Relaxed structures: Fm-3m TiN(100) on Pm-3n V3Si(100)

5 cells of TiN(100) on 2 of V3Si(100), with [031] along [011]; the film is strained by −1.2% and −1.2% in the plane and +0.6% along its normal. The learned potential PET-MAD placed the film on the substrate, for up to three pairs of terminations. DFT then relaxed up to 6 Å on each side of the interface, with the rest of the substrate held and the rest of the film rigid, and the same atoms of each slab alone.

The interface (30 N, 10 Si, 30 Ti and 30 V atoms), relaxed in r2SCAN+rVV10:
100
Lattice="4.6735 4.6735 0 -4.6735 4.6735 0 0 0 35.84" pbc="T T F"
Si 2.333 2.335 6.554
V -3.63 4.669 6.573
V -1.048 4.669 6.575
V 1.043 4.669 6.573
V 3.626 4.669 6.575
Si 2.333 7.008 6.554
V -0.002 2.336 7.536
V -0.002 7.01 7.536
V -2.339 3.516 8.821
V 2.335 3.516 8.821
V -2.341 5.828 8.824
V 2.332 5.828 8.824
Si -0.002 4.672 8.852
Si 4.671 4.672 8.852
V 0.001 2.336 9.948
V 0.001 7.009 9.948
Si -2.337 2.337 11.127
Si 2.337 2.337 11.127
V -3.505 4.673 11.127
V -1.168 4.673 11.127
V 1.168 4.673 11.127
V 3.505 4.673 11.127
V -0.003 2.302 12.338
V 0.003 7.043 12.338
V -2.348 3.505 13.447
Si 0.001 4.673 13.375
V 2.349 5.841 13.447
V 2.347 3.468 13.471
V -2.346 5.877 13.471
Si -4.673 4.673 13.56
V -0.001 2.314 14.657
V 0.002 7.033 14.658
V 1.281 4.607 15.56
V -1.279 4.738 15.559
Si -2.336 2.336 15.726
Si -2.336 7.009 15.88
V -3.557 4.503 16.364
V 3.561 4.84 16.36
V -0.205 3.072 16.847
V 0.207 6.273 16.848
Ti -2.335 2.335 18.502
N -3.284 4.234 18.57
N 3.287 5.11 18.57
Ti 0.498 1.396 18.744
Ti 1.475 4.186 18.682
Ti -1.471 5.158 18.682
Ti -0.494 7.948 18.744
N -0.46 3.267 18.753
N 0.464 6.076 18.753
N -2.335 7.009 18.819
N -2.335 2.335 20.749
N 0.464 1.393 20.803
Ti -0.467 3.271 20.783
Ti -3.255 4.196 20.79
N 1.402 4.207 20.792
N -1.398 5.137 20.792
Ti 3.259 5.148 20.791
Ti 0.471 6.072 20.783
N -0.46 7.951 20.803
Ti -2.335 7.008 20.863
Ti 0.463 1.398 22.922
Ti -2.334 2.335 22.938
N -0.47 3.268 22.935
N -3.269 4.203 22.923
Ti 1.405 4.207 22.924
Ti -1.401 5.137 22.924
N 3.273 5.14 22.924
N 0.474 6.075 22.935
Ti -0.459 7.944 22.922
N -2.334 7.008 22.961
N 0.471 1.399 25.038
N -2.333 2.334 25.038
N 1.406 4.203 25.038
N -1.398 5.138 25.038
N -0.464 7.942 25.038
Ti -0.465 3.271 25.071
Ti -3.269 4.205 25.071
Ti 3.274 5.14 25.071
Ti 0.47 6.075 25.071
Ti -2.334 7.009 25.071
Ti 0.468 1.399 27.156
N -0.465 3.268 27.178
N -3.269 4.202 27.178
Ti 1.403 4.203 27.156
Ti -1.402 5.138 27.156
N 3.274 5.137 27.178
N 0.47 6.072 27.178
N -2.334 7.007 27.178
Ti 2.337 7.007 27.156
Ti -0.467 7.942 27.156
Ti -0.465 3.268 29.171
Ti -3.269 4.203 29.171
Ti 3.273 5.138 29.171
Ti 0.469 6.072 29.171
Ti -2.335 7.007 29.171
N 0.47 1.4 29.368
N -2.334 2.335 29.368
N 1.405 4.204 29.368
N -1.4 5.139 29.368
N -0.465 7.943 29.368

The strained slab of Fm-3m TiN(100) alone (30 N and 30 Ti atoms), relaxed in r2SCAN+rVV10:
60
Lattice="4.6735 4.6735 0 -4.6735 4.6735 0 0 0 24" pbc="T T F"
N -0.462 3.271 6.639
N -3.267 4.205 6.639
N 3.276 5.14 6.639
N 0.472 6.074 6.639
N -2.332 7.009 6.639
Ti 0.472 1.401 6.825
Ti -2.332 2.336 6.825
Ti 1.407 4.205 6.825
Ti -1.397 5.14 6.825
Ti -0.462 7.944 6.825
N 0.473 1.401 8.804
N -2.332 2.336 8.804
Ti -0.462 3.271 8.844
Ti -3.266 4.205 8.845
N 1.407 4.205 8.804
N -1.397 5.14 8.804
Ti 3.277 5.14 8.845
Ti 0.473 6.075 8.845
Ti -2.332 7.009 8.845
N -0.462 7.944 8.804
Ti 0.473 1.401 10.896
Ti -2.331 2.336 10.896
Ti 1.408 4.205 10.896
Ti -1.396 5.14 10.896
Ti -0.461 7.944 10.896
N -0.462 3.27 10.967
N -3.266 4.205 10.967
N 3.277 5.14 10.967
N 0.473 6.075 10.967
N -2.331 7.009 10.967
N 0.474 1.4 13.048
N -2.33 2.335 13.048
N 1.408 4.204 13.048
N -1.396 5.139 13.048
N -0.461 7.943 13.048
Ti -0.462 3.272 13.081
Ti -3.266 4.206 13.081
Ti 3.277 5.141 13.081
Ti 0.472 6.076 13.081
Ti -2.332 7.01 13.081
Ti 0.47 1.4 15.166
Ti -2.334 2.335 15.166
N -0.462 3.269 15.188
N -3.266 4.204 15.188
Ti 1.405 4.204 15.166
Ti -1.399 5.139 15.166
N 3.277 5.138 15.188
N 0.472 6.073 15.188
N -2.332 7.008 15.188
Ti -0.464 7.943 15.166
Ti -0.463 3.269 17.181
Ti -3.267 4.204 17.181
Ti 3.276 5.139 17.181
Ti 0.472 6.073 17.181
Ti -2.332 7.008 17.181
N 0.473 1.401 17.378
N -2.332 2.336 17.378
N 1.407 4.205 17.378
N -1.397 5.14 17.378
N -0.462 7.944 17.378

The interface (30 N, 10 Si, 30 Ti and 30 V atoms), relaxed in r2SCAN+rVV10:
100
Lattice="4.6735 4.6735 0 -4.6735 4.6735 0 0 0 38.4" pbc="T T F"
V -0.003 2.335 7.618
V -0.003 7.009 7.618
Si -0.001 0.001 8.709
Si -0.001 4.674 8.709
V -2.337 3.453 8.75
V 2.337 3.453 8.75
V -2.337 5.894 8.761
V 2.336 5.894 8.761
V 0.002 2.338 9.755
V 0.002 7.012 9.755
V -3.494 4.676 11.027
V -1.176 4.676 11.027
V 1.18 4.676 11.027
V 3.498 4.676 11.027
Si -2.336 2.34 11.056
Si 2.338 2.34 11.056
V 0.002 2.337 12.193
V 0.002 7.01 12.193
Si 0.004 0.003 13.315
V -2.324 3.519 13.338
V 2.329 5.817 13.318
V 2.319 3.51 13.37
Si -0.003 4.668 13.364
V -2.317 5.834 13.371
V -0.021 7.009 14.529
V 0.02 2.319 14.57
Si -2.345 2.374 15.566
V 3.499 4.648 15.585
V -3.479 4.7 15.592
V -1.148 4.66 15.725
V 1.118 4.654 15.705
Si 2.321 2.327 15.798
V -0.05 6.974 16.969
V 0.019 2.424 17.057
Si 0.051 0.055 17.672
V 2.375 5.829 17.663
Si 0.051 4.713 18.02
V -2.712 3.195 18.19
V 2.566 3.6 18.167
V -2.361 5.721 18.207
Ti -0.497 6.664 20.029
N 3.13 3.806 20.224
Ti -4.349 4.814 20.2
N -2.424 5.726 20.242
N 1.367 7.627 20.201
Ti 1.238 2.887 20.298
Ti 2.235 5.708 20.299
N -0.563 1.979 20.393
Ti -1.416 3.863 20.365
N 0.374 4.803 20.399
Ti -2.418 5.731 22.344
Ti -0.559 1.965 22.445
N 1.313 2.913 22.392
Ti 3.177 3.833 22.353
N -1.502 3.853 22.41
N -4.296 4.778 22.361
Ti 0.373 4.799 22.449
N 2.246 5.715 22.385
N -0.558 6.664 22.351
Ti 1.302 7.592 22.363
Ti 1.313 2.913 24.519
N 3.182 3.847 24.516
Ti -1.497 3.855 24.508
Ti -4.295 4.777 24.518
N -2.428 5.721 24.516
Ti 2.243 5.718 24.514
Ti -0.561 6.656 24.536
N 1.306 7.588 24.521
N -0.559 1.976 24.556
N 0.376 4.79 24.555
N 1.311 2.913 26.635
N -1.493 3.848 26.635
N -4.298 4.783 26.635
N 2.245 5.718 26.635
N -0.559 6.652 26.635
Ti -0.56 1.981 26.668
Ti 3.179 3.85 26.668
Ti 0.375 4.785 26.668
Ti -2.429 5.72 26.668
Ti 1.309 7.589 26.668
N -0.56 1.978 28.774
Ti 1.307 2.913 28.753
Ti -1.497 3.848 28.753
N 3.179 3.847 28.774
Ti -4.301 4.783 28.753
N 0.375 4.782 28.774
N -2.429 5.717 28.774
Ti 2.242 5.717 28.753
Ti -0.562 6.652 28.753
N 1.309 7.586 28.774
Ti -0.56 1.978 30.768
Ti 3.178 3.848 30.768
Ti 0.374 4.783 30.768
Ti -2.43 5.717 30.768
Ti 1.309 7.587 30.768
N 1.309 2.914 30.965
N -1.495 3.849 30.965
N -4.299 4.784 30.965
N 2.244 5.718 30.965
N -0.56 6.653 30.965

The slab of Pm-3n V3Si(100) alone (10 Si and 30 V atoms), relaxed in r2SCAN+rVV10:
40
Lattice="4.6735 4.6735 0 -4.6735 4.6735 0 0 0 24" pbc="T T F"
V -0.003 2.335 6.845
V -0.003 7.009 6.845
Si -0.001 0.001 7.936
Si -0.001 4.674 7.936
V -2.337 3.453 7.977
V 2.337 3.453 7.977
V -2.337 5.894 7.988
V 2.336 5.894 7.988
V 0.002 2.338 8.982
V 0.002 7.012 8.982
Si -2.336 2.34 10.283
Si 2.338 2.34 10.283
V -3.494 4.676 10.255
V -1.176 4.676 10.255
V 1.18 4.676 10.255
V 3.498 4.676 10.255
V 0.002 2.337 11.419
V 0.002 7.01 11.419
V -2.334 3.514 12.583
V 2.339 3.515 12.584
Si -4.671 4.674 12.581
Si 0.002 4.674 12.581
V -2.334 5.835 12.584
V 2.339 5.834 12.584
V 0.003 2.337 13.751
V 0.003 7.011 13.751
Si -2.334 2.337 14.873
Si 2.339 2.34 14.873
V -3.513 4.675 14.897
V -1.156 4.674 14.897
V 1.157 4.675 14.897
V 3.522 4.675 14.897
V 0.002 2.338 16.222
V 0.003 7.011 16.222
V -2.335 3.615 17.08
V 2.339 3.626 17.081
V -2.334 5.733 17.079
V 2.339 5.722 17.078
Si -4.667 4.674 17.236
Si -0.001 4.674 17.236
